Relaxed structures: Im-3m Mo(110) on R-3 MgPdF6(01-12)

11 cells of Mo(110) on 3 of MgPdF6(01-12), with [1-13] along [01-1-1]; the film is strained by +1.7% and −1.3% in the plane and −0.1% along its normal. The learned potential PET-MAD placed the film on the substrate, for up to three pairs of terminations. DFT then relaxed up to 6 Å on each side of the interface, with the rest of the substrate held and the rest of the film rigid, and the same atoms of each slab alone.

The interface (F108Mg18Mo66Pd18), relaxed in r2SCAN+rVV10:
210
Lattice="0 5.3086 0 -14.577 0 0 0 0 48" pbc="T T F"
F -10.405 2.333 7.152
F -5.546 2.333 7.152
F -0.687 2.333 7.152
F -13.699 0.51 8.335
F -8.84 0.51 8.335
F -3.981 0.51 8.335
F -13.025 3.158 8.338
F -8.166 3.158 8.338
F -3.307 3.158 8.338
Pd -14.569 2.142 8.869
Pd -9.71 2.142 8.869
Pd -4.851 2.142 8.869
Mg -12.227 4.762 9.086
Mg -7.368 4.762 9.086
Mg -2.509 4.762 9.086
F -11.254 1.123 9.377
F -6.395 1.123 9.377
F -1.536 1.123 9.377
F -10.553 3.791 9.386
F -5.694 3.791 9.386
F -0.835 3.791 9.386
F -13.856 1.931 10.687
F -8.997 1.931 10.687
F -4.138 1.931 10.687
F -12.947 4.591 10.855
F -8.088 4.591 10.855
F -3.229 4.591 10.855
F -10.618 0.047 11.991
F -5.759 0.047 11.991
F -0.9 0.047 11.991
F -11.336 2.742 12.014
F -6.477 2.742 12.014
F -1.618 2.742 12.014
Mg -14.573 1.725 12.532
Mg -9.714 1.725 12.532
Mg -4.855 1.725 12.532
Pd -12.156 4.377 12.586
Pd -7.297 4.377 12.586
Pd -2.438 4.377 12.586
F -12.968 0.714 13.111
F -8.109 0.714 13.111
F -3.25 0.714 13.111
F -13.703 3.404 13.125
F -8.845 3.404 13.125
F -3.985 3.404 13.125
F -11.412 4.155 14.331
F -6.553 4.155 14.331
F -1.694 4.155 14.331
F -10.454 1.514 14.395
F -5.595 1.514 14.395
F -0.736 1.514 14.395
F -13.021 2.265 15.601
F -8.162 2.265 15.601
F -3.303 2.265 15.601
F -13.757 4.954 15.616
F -8.898 4.954 15.616
F -4.039 4.954 15.616
Pd -9.718 1.292 16.149
Pd -4.859 1.292 16.149
Pd 0 1.292 16.149
Mg -12.147 3.946 16.149
Mg -7.288 3.946 16.149
Mg -2.429 3.946 16.149
F -11.274 0.319 16.698
F -6.415 0.319 16.698
F -1.556 0.319 16.698
F -10.538 2.938 16.683
F -5.679 2.938 16.683
F -0.82 2.938 16.683
F -13.841 1.07 17.904
F -8.982 1.07 17.904
F -4.123 1.07 17.904
F -12.883 3.737 17.968
F -8.024 3.737 17.968
F -3.165 3.737 17.968
F -11.327 1.869 19.188
F -6.468 1.869 19.188
F -1.609 1.869 19.188
F -10.591 4.488 19.174
F -5.732 4.488 19.174
F -0.873 4.488 19.174
Mg -9.718 0.861 19.722
Mg -4.859 0.861 19.722
Mg 0 0.861 19.722
Pd -12.147 3.515 19.722
Pd -7.288 3.515 19.722
Pd -2.429 3.515 19.722
F -13.703 2.543 20.27
F -8.845 2.543 20.27
F -3.985 2.543 20.27
F -12.968 5.162 20.256
F -8.109 5.162 20.256
F -3.25 5.162 20.256
F -10.454 0.653 21.54
F -5.595 0.653 21.54
F -0.736 0.653 21.54
F -11.412 3.293 21.476
F -6.553 3.293 21.476
F -1.694 3.293 21.476
F -13.021 1.403 22.746
F -8.162 1.403 22.746
F -3.303 1.403 22.746
F -13.757 4.093 22.761
F -8.898 4.093 22.761
F -4.039 4.093 22.761
Mg -7.344 3.085 23.186
Pd -9.723 0.419 23.346
Mg -12.147 3.046 23.276
Mg -2.409 3.088 23.28
Pd -14.565 0.403 23.391
Pd -4.815 0.463 23.379
F -11.297 4.706 23.947
F -10.545 2.068 23.96
F -0.836 2.06 24.028
F -5.707 2.22 23.954
F -6.294 4.631 24.073
F -1.528 4.691 24.07
F -3.323 2.882 25.076
F -8.053 2.988 25.196
F -12.727 2.506 25.309
F -8.913 0.351 25.369
Mg -5.067 3.653 25.439
F -13.794 5.16 25.367
F -4.075 0.097 25.463
Pd -7.267 1.277 25.943
Pd -11.715 0.727 26.031
Pd -2.472 1.163 26.215
Mg -14.072 3.459 26.247
F -5.638 2.207 26.536
Mg -8.79 4.152 26.622
F -10.706 4.289 26.618
F -6.768 4.773 26.619
F -0.948 2.414 26.761
F -14.107 4.288 28.119
F -13.27 1.932 28.221
F -8.068 3.045 28.163
F -8.986 0.145 28.304
F -10.49 2.265 28.323
F -5.165 3.871 28.34
F -2.527 3.895 28.278
F -1.171 0.644 28.641
F -3.867 1.655 28.636
F -11.768 0.134 28.651
F -6.51 1.285 28.711
Mo -6.55 3.319 29.848
Mo -1.121 3.949 29.816
Mo -14.49 1.807 29.918
Mo -11.881 2.243 29.852
Mo -9.216 2.764 29.918
Mo -3.807 3.68 29.88
Mo -7.721 0.113 30
Mo -13.028 4.38 29.95
Mo -10.333 4.942 30.033
Mo -5.103 0.608 30.069
Mo -2.491 1.188 30.16
Mo -0.46 0.171 32.102
Mo -12.425 0.695 32.073
Mo -9.791 1.179 32.076
Mo -7.156 1.677 32.095
Mo -4.522 2.157 32.111
Mo -1.835 2.614 32.143
Mo -3.105 5.02 32.145
Mo -13.749 3.091 32.18
Mo -11.103 3.573 32.19
Mo -8.436 4.057 32.23
Mo -5.79 4.543 32.19
Mo -7.794 0.215 34.37
Mo -5.135 0.688 34.366
Mo -2.478 1.174 34.368
Mo -14.4 1.652 34.362
Mo -11.754 2.128 34.367
Mo -9.105 2.613 34.375
Mo -6.445 3.101 34.388
Mo -3.799 3.58 34.387
Mo -1.152 4.073 34.386
Mo -13.091 4.551 34.379
Mo -10.447 5.044 34.369
Mo -0.493 0.205 36.601
Mo -12.42 0.688 36.601
Mo -9.769 1.171 36.601
Mo -7.119 1.653 36.601
Mo -4.469 2.136 36.601
Mo -1.818 2.618 36.601
Mo -13.745 3.101 36.601
Mo -11.095 3.584 36.601
Mo -8.444 4.066 36.601
Mo -5.794 4.549 36.601
Mo -3.143 5.031 36.601
Mo -7.785 0.203 38.822
Mo -5.135 0.685 38.822
Mo -2.485 1.168 38.822
Mo -14.411 1.651 38.822
Mo -11.761 2.133 38.822
Mo -9.11 2.616 38.822
Mo -6.46 3.099 38.822
Mo -3.81 3.581 38.822
Mo -1.159 4.064 38.822
Mo -13.086 4.546 38.822
Mo -10.436 5.029 38.822
Mo -0.494 0.206 40.946
Mo -12.421 0.689 40.946
Mo -9.771 1.171 40.946
Mo -7.12 1.654 40.946
Mo -4.47 2.137 40.946
Mo -1.819 2.619 40.946
Mo -13.746 3.102 40.946
Mo -11.096 3.585 40.946
Mo -8.445 4.067 40.946
Mo -5.795 4.55 40.946
Mo -3.145 5.032 40.946

The strained slab of Im-3m Mo(110) alone (Mo66), relaxed in r2SCAN+rVV10:
66
Lattice="0 5.3086 0 -14.577 0 0 0 0 24" pbc="T T F"
Mo -7.854 0.275 6.515
Mo -5.203 0.757 6.515
Mo -2.553 1.24 6.515
Mo -14.479 1.722 6.515
Mo -11.829 2.205 6.515
Mo -9.179 2.688 6.515
Mo -6.528 3.17 6.515
Mo -3.878 3.653 6.515
Mo -1.228 4.135 6.515
Mo -13.154 4.618 6.515
Mo -10.504 5.101 6.515
Mo -0.565 0.275 8.633
Mo -12.492 0.758 8.633
Mo -9.841 1.24 8.633
Mo -7.191 1.723 8.633
Mo -4.541 2.206 8.633
Mo -1.89 2.688 8.633
Mo -13.817 3.171 8.633
Mo -11.167 3.654 8.633
Mo -8.516 4.136 8.633
Mo -5.866 4.619 8.633
Mo -3.216 5.101 8.633
Mo -7.853 0.275 10.865
Mo -5.203 0.757 10.865
Mo -2.553 1.24 10.865
Mo -14.479 1.723 10.865
Mo -11.829 2.205 10.865
Mo -9.178 2.688 10.865
Mo -6.528 3.17 10.865
Mo -3.878 3.653 10.865
Mo -1.227 4.136 10.865
Mo -13.154 4.618 10.865
Mo -10.504 5.101 10.865
Mo -0.564 0.275 13.104
Mo -12.491 0.758 13.104
Mo -9.841 1.24 13.104
Mo -7.19 1.723 13.104
Mo -4.54 2.205 13.104
Mo -1.89 2.688 13.104
Mo -13.816 3.171 13.104
Mo -11.166 3.653 13.104
Mo -8.515 4.136 13.104
Mo -5.865 4.618 13.104
Mo -3.215 5.101 13.104
Mo -7.856 0.273 15.325
Mo -5.206 0.755 15.325
Mo -2.556 1.238 15.325
Mo -14.482 1.72 15.325
Mo -11.832 2.203 15.325
Mo -9.182 2.686 15.325
Mo -6.531 3.168 15.325
Mo -3.881 3.651 15.325
Mo -1.231 4.133 15.325
Mo -13.157 4.616 15.325
Mo -10.507 5.099 15.325
Mo -0.566 0.276 17.449
Mo -12.492 0.758 17.449
Mo -9.842 1.241 17.449
Mo -7.191 1.724 17.449
Mo -4.541 2.206 17.449
Mo -1.891 2.689 17.449
Mo -13.817 3.171 17.449
Mo -11.167 3.654 17.449
Mo -8.517 4.137 17.449
Mo -5.866 4.619 17.449
Mo -3.216 5.102 17.449
